Relaxed structures from a DFT study of these cases:
- a Ga vacancy near the interface of amorphous Al2O3 on amorphous InGa3Zn2O8
- a Ga vacancy with added 3 H near the interface of amorphous Al2O3 on amorphous InGa3Zn2O8

They can include metastable forms and reference structures, such as a clean host or a free molecule. Learned potentials proposed many of the starting structures, and made any amorphous part.

A periodic cell (Al52Ga29H3In10O158Zn20, charge +3, net moment 1 μB), relaxed in r2SCAN:
272
Lattice="11 0 0 0 11 0 0 0 25.3497" pbc="T T T"
Ga 8.416 3.835 0.182
O 7.89 9.368 0.261
O 0.34 9.894 0.279
In 2.59 3.907 0.415
Zn 7.557 0.334 0.66
Zn 3.673 0.671 0.684
O 5.714 7.175 0.814
Ga 9.636 9.084 0.904
Ga 5.616 5.216 0.989
Ga 3.474 7.319 1.03
O 8.992 5.391 1.129
O 5.86 3.194 1.226
O 3.753 5.456 1.196
In 0.006 6.172 1.19
O 1.555 7.702 1.214
O 9.098 2.72 1.522
Zn 0.042 2.875 1.626
O 0.478 0.989 1.742
O 3.07 2.303 1.684
O 3.358 10.099 1.745
Zn 1.512 9.676 1.883
O 9.054 10.531 2.126
O 6.34 0.386 2.191
O 0.815 4.49 2.322
O 9.908 7.769 2.306
Ga 6.084 2.119 2.657
Zn 8.35 6.365 2.69
O 3.986 7.802 2.812
O 6.058 5.461 2.864
Ga 10.379 0.367 3.08
Zn 8.831 3.554 3.164
O 7.347 7.923 3.229
Ga 5.68 7.251 3.345
Ga 2.851 1.998 3.448
In 7.345 9.966 3.372
Ga 3.91 9.855 3.462
O 0.434 9.819 3.592
O 4.683 2.561 3.918
Zn 4.759 4.586 3.923
Ga 10.741 8.076 3.932
O 7.336 2.489 3.988
O 1.013 6.758 3.974
Ga 1.263 4.858 4.064
O 2.937 0.348 4.157
O 10.009 1.776 4.244
O 8.946 5.144 4.161
Zn 2.883 7.141 4.366
O 5.499 9.764 4.375
O 1.74 2.93 4.558
O 3.109 5.186 4.724
O 8.579 10.628 4.954
O 3.05 8.912 5.095
Zn 1.671 10.307 5.105
Ga 8.319 1.456 5.212
O 5.2 7.184 5.207
Ga 5.481 2.435 5.621
O 10.032 7.992 5.622
Zn 10.85 2.798 5.69
O 6.002 4.241 5.735
O 0.507 4.686 5.813
In 8.027 4.713 5.942
Ga 4.794 8.901 5.968
O 6.688 1.216 6.253
O 8.871 2.767 6.513
In 2.458 3.863 6.476
Zn 5.122 5.841 6.517
Zn 10.612 6.269 6.493
In 8.907 9.428 6.62
O 0.562 10.325 6.643
O 4.018 2.441 6.766
O 4.551 10.492 7.012
O 6.879 9.071 7.117
O 0.942 2.472 7.38
O 8.991 5.745 7.405
Ga 6.33 10.829 7.525
O 1.064 7.049 7.552
Zn 1.462 0.633 7.671
O 3.693 5.067 7.742
Ga 0.719 8.811 7.701
O 4.219 8.081 7.769
Zn 2.858 6.766 7.92
O 8.478 0.109 8.08
O 6.166 6.033 8.13
In 7.909 2.19 8.43
Ga 4.314 1.842 8.468
O 9.984 8.933 8.454
Ga 3.777 9.788 8.632
O 6.004 1.215 8.797
O 3.002 0.644 8.877
In 6.173 7.944 8.872
O 1.97 9.297 8.942
Ga 0.181 2.686 9.076
Ga 5.322 4.693 9.091
Zn 8.582 5.076 9.151
O 6.991 3.873 9.258
O 0.081 0.798 9.507
O 9.5 3.193 9.53
O 5.419 9.791 9.6
O 4.246 3.224 9.721
Ga 9.449 10.868 9.714
O 1.35 3.924 9.78
Ga 9.495 7.972 9.932
H 1.561 7.468 9.996
O 7.724 7.648 10.217
Zn 1.668 10.827 10.298
O 9.887 6.219 10.359
O 8.132 0.931 10.588
O 4.875 7.061 10.592
Zn 6.188 0.274 10.651
Ga 2.74 3.144 10.738
O 4.847 5.748 10.763
O 1.779 6.962 10.796
O 9.972 9.5 11.004
In 0.516 5.258 11.257
O 2.094 1.557 11.387
O 2.873 9.745 11.351
In 8.969 2.55 11.677
Zn 8.22 6.488 11.765
O 5.079 1.094 12.035
O 8.092 4.658 12.123
Ga 2.308 8.229 12.119
O 10.803 3.452 12.171
O 2.698 4.28 12.224
H 6.191 4.274 12.303
Zn 3.454 0.197 12.466
Ga 0.849 1.516 12.796
Zn 4.111 5.496 12.891
Ga 10.029 9.211 12.875
O 10.062 1.033 12.966
H 2.381 3.705 12.979
O 5.525 4.048 12.987
O 8.586 7.954 13.005
O 3.576 7.355 13.075
O 0.686 8.333 13.167
Ga 5.848 2.17 13.263
O 0.411 5.674 13.349
O 7.652 2.471 13.427
O 1.772 0.042 13.503
Al 8.043 4.204 13.822
O 6.737 10.292 13.789
O 1.404 2.772 13.991
Al 0.148 4.049 13.971
Ga 7.282 8.626 14.118
Al 0.632 7.035 14.419
O 9.763 9.961 14.553
O 9.54 3.864 14.655
O 7.546 5.649 14.727
Ga 9.601 0.834 14.793
Al 3.771 7.555 14.858
O 5.478 1.62 15.019
O 4.259 5.75 14.994
O 5.85 7.675 14.983
O 3.383 9.355 15.061
Al 2.009 10.511 15.134
Al 6.472 0.127 15.286
O 2.111 6.812 15.292
O 10.294 7.276 15.541
O 3.241 3.478 15.619
Al 5.928 5.834 15.565
Al 1.624 2.551 15.825
O 0.819 4.307 15.805
Al 2.619 5.143 15.833
O 8.097 0.513 15.907
Al 8.672 6.543 15.922
O 8.165 8.359 15.929
O 2.405 0.965 16.036
O 10.67 1.875 15.967
Al 10.057 9.004 16.1
O 0.763 9.683 16.088
Al 4.755 2.83 16.179
Al 9.9 3.54 16.448
O 5.921 4.182 16.392
O 5.78 9.94 16.406
Al 4.127 9.49 16.673
Al 6.497 8.292 16.76
O 9.051 5.14 16.933
O 8.192 2.861 17.033
O 4.237 7.751 16.976
O 6.88 6.453 17.07
Al 7.397 4.381 17.386
Al 8.079 1.219 17.553
O 2.71 5.364 17.582
O 4.461 1.994 17.665
O 3.028 10.246 17.69
O 1.685 2.608 17.778
Al 1.302 9.671 17.805
Al 2.828 1.08 17.935
Al 3.027 7.03 18.128
O 10.27 9.135 18.059
O 10.449 3.481 18.22
O 1.544 7.991 18.212
O 6.643 0.608 18.334
Al 1.375 4.372 18.373
O 6.944 8.582 18.437
O 9.501 0.819 18.502
O 1.033 0.244 18.592
Al 0.067 1.826 18.55
O 0.264 5.739 18.564
Al 9.603 5.074 18.94
Al 7.383 6.877 18.93
Al 10.909 7.439 18.935
O 9.134 6.899 18.978
O 7.606 4.846 19.071
Al 5.271 1.592 19.227
Al 6.502 10.092 19.432
Al 9.591 10.255 19.364
O 3.541 0.981 19.678
O 4.855 9.383 19.67
O 3.608 6.832 19.757
O 6.105 2.951 20.121
O 2.059 4.269 20.067
O 6.094 6.49 20.081
O 8.1 10.066 20.234
O 0.623 1.926 20.259
Al 1.125 0.178 20.497
Al 6.267 4.743 20.539
O 5.865 0.499 20.633
O 2.242 9.764 20.583
O 9.901 4.748 20.661
O 0.31 7.519 20.656
Al 5.039 7.868 20.658
Al 3.913 10.507 20.685
Al 3.089 5.539 20.824
O 10.587 10.333 20.777
Al 1.471 3.055 21.246
O 4.514 4.647 21.403
Al 6.71 1.858 21.484
Al 0.175 5.848 21.538
Al 1.86 8.172 21.535
O 6.382 8.616 21.628
O 1.929 6.282 21.914
O 3.722 8.198 21.899
Al 7.753 9.584 21.917
O 8.392 2.361 21.951
O 7.318 4.907 22.032
Al 9.004 4.232 22.135
O 1.156 0.417 22.289
O 2.833 2.467 22.263
O 0.561 4.019 22.366
O 4.065 10.942 22.488
Al 10.769 10.185 22.604
Al 4.27 3.422 22.671
O 9.243 9.062 22.73
O 5.76 2.487 22.844
O 9.912 6.036 22.774
O 7.257 0.109 22.87
O 0.961 8.835 23.04
Al 2.635 0.837 23.054
Al 8.599 1.385 23.448
Al 6.702 5.77 23.465
O 5.132 6.404 23.497
Al 9.368 7.475 23.549
Al 4.33 7.92 23.504
Al 5.524 10.802 23.534
O 10.089 0.484 23.881
O 9.396 3.739 23.911
Al 0.16 3.969 24.045
O 7.706 7.115 24.06
O 5.499 9.145 24.176
O 4.166 3.5 24.434
O 2.237 0.539 24.708
O 3.011 8.013 24.671
O 7.637 1.946 24.846
Al 5.817 2.619 24.766
O 6.744 4.564 24.827
Al 1.19 8.389 24.783
O 5.256 0.873 24.915
O 0.658 2.596 25.05
O 1.037 5.165 24.984
O 10.392 7.703 24.988
Al 6.691 8.183 25.085
Al 0.523 0.747 25.212

A periodic cell (Al52Ga29H3In10O158Zn20, charge +3, net moment 1 μB), relaxed in r2SCAN:
272
Lattice="11 0 0 0 11 0 0 0 25.3497" pbc="T T T"
Ga 8.402 3.826 0.216
O 7.901 9.369 0.255
O 0.316 9.909 0.292
In 2.576 3.922 0.416
Zn 7.551 0.315 0.66
Zn 3.659 0.684 0.674
Ga 9.625 9.077 0.928
Ga 5.622 5.222 0.975
O 5.866 7.174 0.965
Ga 3.332 7.314 1.081
O 5.852 3.176 1.222
O 8.956 5.387 1.171
O 3.755 5.487 1.184
In 10.953 6.159 1.175
O 1.479 7.721 1.237
O 9.048 2.726 1.592
O 3.045 2.316 1.672
Zn 0.002 2.894 1.662
O 0.448 1.001 1.758
O 3.336 10.158 1.794
Zn 1.495 9.737 1.892
O 6.321 0.341 2.173
O 9.031 10.516 2.158
O 0.804 4.517 2.33
O 9.889 7.75 2.326
Ga 6.039 2.069 2.626
Zn 8.344 6.358 2.765
O 3.952 7.843 2.797
O 6.045 5.419 2.861
Ga 10.353 0.368 3.094
Zn 8.735 3.523 3.248
Ga 5.673 7.244 3.169
O 7.339 7.923 3.345
Ga 2.826 2.011 3.436
In 7.328 9.967 3.415
Ga 3.897 9.904 3.511
O 0.417 9.821 3.603
O 4.662 2.551 3.878
Zn 4.737 4.564 3.9
Ga 10.775 8.055 3.923
O 1.094 6.786 3.992
O 7.232 2.37 4.064
Ga 1.291 4.887 4.071
O 2.891 0.383 4.19
O 8.873 5.109 4.236
O 9.961 1.772 4.258
O 1.718 2.958 4.527
Zn 2.958 7.178 4.459
O 5.483 9.91 4.45
O 3.138 5.178 4.786
O 8.572 10.609 5.007
O 5.12 7.24 5.125
Zn 1.641 10.32 5.121
O 3.079 8.986 5.156
Ga 8.323 1.427 5.291
Ga 5.601 2.431 5.527
O 10.009 7.914 5.583
Zn 10.827 2.825 5.662
O 6.014 4.25 5.707
O 0.521 4.68 5.815
Ga 4.851 8.952 5.998
In 7.993 4.794 6.075
O 6.721 1.236 6.415
Zn 5.043 5.847 6.377
O 8.872 2.787 6.537
In 2.447 3.821 6.487
Zn 10.641 6.247 6.511
O 4.066 2.458 6.647
In 8.917 9.343 6.609
O 0.495 10.259 6.631
O 6.843 9.022 7.059
O 4.599 10.592 7.186
O 0.909 2.414 7.33
O 1.193 7.026 7.403
O 9.07 5.738 7.507
Zn 1.325 0.567 7.708
Ga 0.743 8.742 7.665
Ga 6.445 10.748 7.722
O 3.73 5.014 7.785
O 4.238 8.111 7.796
O 6.21 6.015 7.913
Zn 2.914 6.733 8.026
Ga 4.319 1.432 8.092
O 8.427 0.011 8.159
In 7.861 2.19 8.408
O 10.005 8.794 8.389
In 6.233 7.855 8.829
Ga 3.771 9.714 8.778
O 2.918 0.591 8.865
O 5.973 1.227 8.902
Ga 5.344 4.694 8.92
Ga 0.153 2.683 9.034
O 1.926 9.241 8.972
O 6.98 3.894 9.226
Zn 8.656 5.048 9.254
O 0.048 0.777 9.49
O 9.465 3.138 9.525
O 1.356 3.901 9.639
O 5.543 9.755 9.585
O 4.28 3.09 9.722
Ga 9.419 10.872 9.793
Ga 9.553 7.907 9.91
H 1.616 7.757 9.971
O 7.787 7.511 10.152
H 4.918 2.6 10.275
Zn 1.644 10.841 10.32
O 9.983 6.187 10.426
O 4.969 6.992 10.517
O 4.938 5.673 10.619
Zn 6.233 0.218 10.731
O 8.124 0.923 10.652
O 1.824 7.118 10.686
Ga 2.677 3.202 10.751
O 9.976 9.471 10.976
In 0.704 5.299 11.259
O 2.976 9.777 11.273
O 2.099 1.568 11.364
In 9.008 2.554 11.705
Zn 8.317 6.468 11.805
O 2.603 4.544 11.94
O 5.086 1.188 11.976
O 10.867 3.43 12.132
O 8.111 4.636 12.118
Ga 2.363 8.272 12.09
H 6.148 4.325 12.31
Zn 3.459 0.269 12.425
Ga 0.864 1.558 12.784
Zn 3.966 5.436 12.886
Ga 10.054 9.225 12.87
O 10.076 1.011 12.964
O 5.463 4.055 12.955
O 3.605 7.372 13.044
O 8.598 7.981 12.984
O 0.72 8.356 13.142
Ga 5.846 2.215 13.271
O 0.361 5.696 13.349
O 7.65 2.484 13.44
O 1.799 0.031 13.453
Al 8.092 4.2 13.825
O 6.726 10.294 13.754
Al 0.207 4.047 13.934
O 1.34 2.705 14.068
Ga 7.288 8.632 14.106
Al 0.64 7.05 14.402
O 9.59 3.835 14.637
O 9.771 9.966 14.551
O 7.571 5.648 14.709
Ga 9.63 0.845 14.804
Al 3.781 7.551 14.823
O 5.469 1.616 15.002
O 4.258 5.749 14.977
O 5.854 7.67 14.96
O 3.385 9.348 15.047
Al 2.018 10.514 15.098
Al 6.478 0.131 15.258
O 2.121 6.814 15.27
Al 5.935 5.826 15.528
O 10.302 7.292 15.533
O 3.245 3.476 15.631
Al 1.636 2.543 15.838
O 0.831 4.313 15.835
Al 2.619 5.141 15.828
O 8.097 0.52 15.889
Al 8.683 6.553 15.913
O 8.159 8.362 15.912
O 2.418 0.947 16.036
O 10.659 1.848 16.046
Al 10.066 9.012 16.095
O 0.777 9.688 16.072
Al 4.759 2.831 16.172
Al 9.934 3.551 16.441
O 5.936 4.178 16.362
O 5.784 9.945 16.379
Al 6.478 8.283 16.741
Al 4.131 9.497 16.651
O 9.065 5.146 16.919
O 8.205 2.871 17.032
O 6.885 6.448 17.049
O 4.269 7.763 16.984
Al 7.406 4.391 17.368
Al 8.089 1.225 17.537
O 2.72 5.375 17.581
O 4.474 1.996 17.66
O 3.054 10.239 17.704
O 1.699 2.6 17.781
Al 1.321 9.674 17.785
Al 2.841 1.076 17.932
O 10.272 9.137 18.048
Al 3.045 7.039 18.127
O 10.464 3.491 18.224
O 1.554 7.995 18.204
O 6.651 0.616 18.327
Al 1.378 4.373 18.361
O 6.937 8.587 18.415
O 9.492 0.81 18.511
Al 0.068 1.817 18.522
O 1.042 0.235 18.587
O 0.272 5.746 18.575
Al 9.607 5.079 18.933
Al 7.383 6.883 18.913
Al 10.916 7.448 18.924
O 9.136 6.907 18.964
O 7.601 4.859 19.058
Al 5.279 1.605 19.223
Al 6.508 10.105 19.403
Al 9.581 10.244 19.363
O 3.554 0.988 19.677
O 4.882 9.386 19.718
O 3.606 6.845 19.767
O 6.092 2.975 20.126
O 2.059 4.266 20.067
O 6.102 6.51 20.083
O 0.622 1.919 20.242
O 8.086 10.028 20.238
Al 1.123 0.173 20.487
Al 6.272 4.764 20.538
O 5.881 0.519 20.633
O 0.309 7.534 20.65
O 2.258 9.766 20.602
O 9.883 4.761 20.661
Al 5.042 7.87 20.693
Al 3.923 10.525 20.691
Al 3.077 5.544 20.823
O 10.584 10.33 20.772
Al 1.455 3.051 21.239
O 4.514 4.686 21.435
Al 6.699 1.887 21.485
Al 0.159 5.86 21.521
Al 1.86 8.17 21.542
O 6.365 8.581 21.72
O 1.908 6.274 21.913
O 3.717 8.156 21.942
Al 7.737 9.57 21.928
O 8.381 2.368 21.972
O 7.309 4.921 22.042
Al 9.003 4.247 22.151
O 1.15 0.42 22.282
O 2.826 2.472 22.261
O 0.527 3.997 22.366
O 4.065 10.937 22.498
Al 10.763 10.19 22.597
Al 4.258 3.433 22.676
O 9.241 9.066 22.729
O 5.752 2.503 22.849
O 9.911 6.046 22.771
O 7.247 0.089 22.892
O 0.952 8.841 23.047
Al 2.627 0.84 23.052
Al 8.578 1.363 23.451
Al 6.7 5.771 23.485
Al 9.361 7.482 23.546
Al 4.315 7.919 23.558
Al 5.518 10.78 23.554
O 5.137 6.416 23.662
O 10.083 0.489 23.878
O 9.377 3.779 23.941
Al 0.143 3.975 24.049
O 7.711 7.11 24.071
O 5.476 9.14 24.247
O 4.152 3.506 24.44
O 2.212 0.556 24.708
O 2.979 8.025 24.714
Al 5.81 2.619 24.763
O 6.739 4.551 24.836
Al 1.152 8.406 24.792
O 5.242 0.878 24.912
O 7.639 1.938 24.859
O 1.03 5.177 24.98
O 10.373 7.708 24.993
O 0.618 2.612 25.08
Al 6.701 8.168 25.112
Al 0.498 0.766 25.216

A periodic cell (Al52Ga29H3In10O158Zn20, charge +3, net moment 1 μB), relaxed in r2SCAN:
272
Lattice="11 0 0 0 11 0 0 0 25.3497" pbc="T T T"
Ga 8.404 3.831 0.196
O 7.884 9.393 0.245
O 0.305 9.915 0.268
In 2.574 3.924 0.412
Zn 7.517 0.34 0.682
Zn 3.647 0.724 0.685
Ga 9.611 9.101 0.912
Ga 5.617 5.215 0.982
O 5.89 7.17 0.958
O 3.75 5.497 1.148
Ga 3.306 7.311 1.06
O 5.829 3.2 1.215
O 8.946 5.39 1.189
In 10.949 6.169 1.194
O 1.463 7.733 1.222
O 9.067 2.752 1.578
O 0.444 1.003 1.727
O 3.039 2.341 1.703
Zn 0.019 2.899 1.659
O 3.311 10.178 1.776
Zn 1.472 9.75 1.878
O 9.017 10.542 2.15
O 6.32 0.426 2.22
O 9.88 7.784 2.313
O 0.794 4.522 2.352
Ga 6.043 2.162 2.67
Zn 8.329 6.435 2.742
O 3.932 7.837 2.761
O 6.039 5.443 2.862
Ga 10.346 0.399 3.069
Ga 5.664 7.281 3.111
Zn 8.736 3.692 3.158
O 7.319 7.974 3.319
In 7.317 10.011 3.424
Ga 2.834 2.082 3.481
Ga 3.869 9.961 3.487
O 0.393 9.844 3.592
O 4.661 2.635 3.936
Ga 10.748 8.075 3.927
O 7.281 2.56 4.013
Zn 4.772 4.7 4.028
O 1.051 6.79 3.952
Ga 1.275 4.901 4.101
O 2.875 0.432 4.198
O 8.881 5.221 4.231
O 10.016 1.791 4.252
Zn 2.91 7.187 4.406
O 5.457 9.884 4.403
O 1.731 3.016 4.583
O 3.114 5.234 4.855
O 8.501 10.705 5.024
O 5.119 7.231 5.104
O 3.016 8.998 5.062
Zn 1.603 10.35 5.101
Ga 8.337 1.559 5.196
Ga 5.513 2.583 5.608
O 10.01 7.976 5.598
Zn 10.836 2.881 5.667
O 5.951 4.386 5.786
O 0.513 4.745 5.855
Ga 4.743 8.904 5.91
In 7.966 4.903 6.052
O 6.706 1.369 6.307
O 8.863 2.883 6.488
In 2.428 3.983 6.599
Zn 4.907 6.042 6.558
Zn 10.68 6.336 6.575
In 9.043 9.486 6.631
O 0.536 10.256 6.674
O 4.058 2.581 6.807
O 4.629 10.5 6.997
O 6.99 9.12 7.195
O 0.906 2.474 7.337
Ga 6.43 10.865 7.381
O 9.083 5.781 7.505
O 1.268 7.064 7.451
Zn 1.385 0.643 7.638
O 4.203 8.043 7.759
Ga 0.809 8.759 7.773
O 3.711 5.134 7.986
O 6.276 6.119 7.96
O 8.58 0.163 8.059
Ga 4.357 1.744 8.375
In 7.915 2.197 8.359
O 10.051 8.899 8.468
Ga 3.798 9.764 8.521
Zn 2.729 6.787 8.723
O 2.991 0.65 8.78
O 6.023 1.099 8.81
Ga 5.4 4.806 8.931
In 6.199 7.977 8.863
Ga 0.155 2.677 9.045
O 2.024 9.362 9.005
O 6.956 3.864 9.164
Zn 8.665 5.044 9.215
O 0.102 0.803 9.509
O 9.467 3.156 9.526
O 1.393 3.861 9.659
Ga 9.481 10.856 9.725
O 5.199 9.68 9.832
O 4.315 3.027 9.883
Ga 9.549 7.925 9.932
O 7.757 7.627 10.198
Zn 1.768 10.878 10.252
O 9.933 6.185 10.426
H 4.904 2.597 10.543
O 1.872 6.947 10.53
O 4.851 6.979 10.475
O 8.137 0.872 10.613
Zn 6.251 0.171 10.655
O 5.007 5.677 10.677
Ga 2.639 3.16 10.834
H 3.94 9.478 10.942
O 9.993 9.484 10.993
In 0.707 5.303 11.235
O 2.134 1.478 11.39
O 3.094 9.67 11.447
In 9.012 2.508 11.681
Zn 8.287 6.455 11.775
O 5.099 1.154 11.962
O 2.586 4.461 12.042
Ga 2.304 8.013 11.956
O 10.884 3.377 12.099
O 8.092 4.612 12.1
H 6.201 4.288 12.32
Zn 3.481 0.298 12.565
Ga 0.84 1.491 12.78
O 5.481 3.993 12.92
Zn 3.999 5.373 12.885
Ga 10.059 9.193 12.854
O 10.061 0.971 12.961
O 3.609 7.302 13.001
O 8.608 7.941 12.992
O 0.727 8.279 13.068
Ga 5.884 2.168 13.265
O 0.337 5.654 13.326
O 7.679 2.452 13.43
O 1.794 10.972 13.454
Al 8.115 4.176 13.807
O 6.725 10.263 13.755
Al 0.226 4.001 13.905
O 1.338 2.641 14.052
Ga 7.296 8.6 14.099
Al 0.636 7.007 14.373
O 9.796 9.929 14.543
O 9.607 3.799 14.617
O 7.577 5.612 14.699
Ga 9.632 0.808 14.804
Al 3.781 7.515 14.774
O 5.858 7.638 14.945
O 5.476 1.578 14.99
O 4.268 5.718 14.969
O 3.398 9.308 15.036
Al 2.022 10.465 15.104
O 2.125 6.779 15.233
Al 6.483 0.092 15.263
Al 5.942 5.797 15.522
O 10.311 7.26 15.516
O 3.254 3.441 15.608
Al 1.645 2.508 15.824
O 0.846 4.277 15.803
Al 2.626 5.109 15.808
O 8.104 0.481 15.887
Al 8.69 6.522 15.898
O 8.165 8.331 15.906
O 2.426 0.911 16.019
O 10.664 1.814 16.04
Al 10.073 8.975 16.089
O 0.785 9.644 16.071
Al 4.766 2.801 16.16
Al 9.942 3.522 16.424
O 5.943 4.146 16.353
O 5.787 9.91 16.379
Al 4.136 9.45 16.646
Al 6.478 8.247 16.738
O 9.074 5.115 16.903
O 8.212 2.841 17.016
O 6.892 6.416 17.039
O 4.29 7.726 16.992
Al 7.415 4.362 17.357
Al 8.096 1.198 17.531
O 4.479 1.965 17.646
O 2.725 5.346 17.562
O 3.057 10.207 17.686
O 1.708 2.572 17.765
Al 1.326 9.641 17.787
Al 2.846 1.044 17.92
O 10.281 9.108 18.044
Al 3.057 7.005 18.12
O 10.472 3.464 18.208
O 1.564 7.961 18.195
O 6.656 0.591 18.318
Al 1.388 4.345 18.352
O 6.947 8.557 18.409
O 9.5 0.784 18.501
Al 0.074 1.79 18.508
O 1.051 0.211 18.575
O 0.279 5.716 18.565
Al 9.615 5.049 18.924
Al 7.391 6.854 18.906
Al 10.923 7.417 18.915
O 7.609 4.829 19.047
O 9.144 6.876 18.951
Al 5.282 1.58 19.214
Al 6.512 10.077 19.393
Al 9.586 10.219 19.357
O 3.558 0.96 19.665
O 4.884 9.363 19.703
O 3.613 6.817 19.76
O 6.09 2.951 20.121
O 2.066 4.247 20.058
O 6.107 6.484 20.071
O 0.628 1.902 20.229
O 8.089 10.013 20.231
Al 1.13 0.157 20.479
Al 6.27 4.74 20.532
O 5.879 0.493 20.623
O 0.311 7.514 20.638
O 2.261 9.749 20.591
O 9.887 4.738 20.656
Al 5.046 7.847 20.681
Al 3.931 10.502 20.687
Al 3.079 5.525 20.82
O 10.59 10.315 20.762
Al 1.455 3.036 21.232
O 4.516 4.668 21.43
Al 6.696 1.86 21.484
Al 0.163 5.843 21.517
Al 1.859 8.156 21.534
O 6.371 8.561 21.703
O 1.913 6.263 21.906
O 3.72 8.149 21.928
Al 7.732 9.562 21.921
O 8.375 2.358 21.967
O 7.306 4.912 22.035
Al 8.995 4.233 22.141
O 2.829 2.455 22.245
O 1.154 0.406 22.273
O 0.544 3.997 22.362
O 4.067 10.927 22.496
Al 10.761 10.184 22.588
Al 4.257 3.416 22.669
O 9.237 9.066 22.722
O 5.748 2.484 22.846
O 9.913 6.042 22.76
O 7.239 0.087 22.881
Al 2.629 0.83 23.045
O 0.944 8.829 23.033
Al 8.571 1.358 23.45
Al 6.696 5.77 23.476
Al 9.362 7.478 23.536
Al 4.31 7.916 23.547
O 5.133 6.414 23.649
Al 5.514 10.782 23.561
O 10.083 0.494 23.862
O 9.382 3.779 23.927
Al 0.146 3.987 24.043
O 7.71 7.111 24.059
O 5.473 9.135 24.236
O 4.144 3.49 24.431
O 2.216 0.565 24.703
O 2.967 8.026 24.695
Al 5.808 2.622 24.763
O 6.74 4.55 24.825
Al 1.137 8.404 24.781
O 5.248 0.874 24.927
O 7.636 1.944 24.856
O 1.019 5.187 24.991
O 10.36 7.709 24.989
O 0.629 2.622 25.065
Al 6.704 8.172 25.102
Al 0.496 0.774 25.197
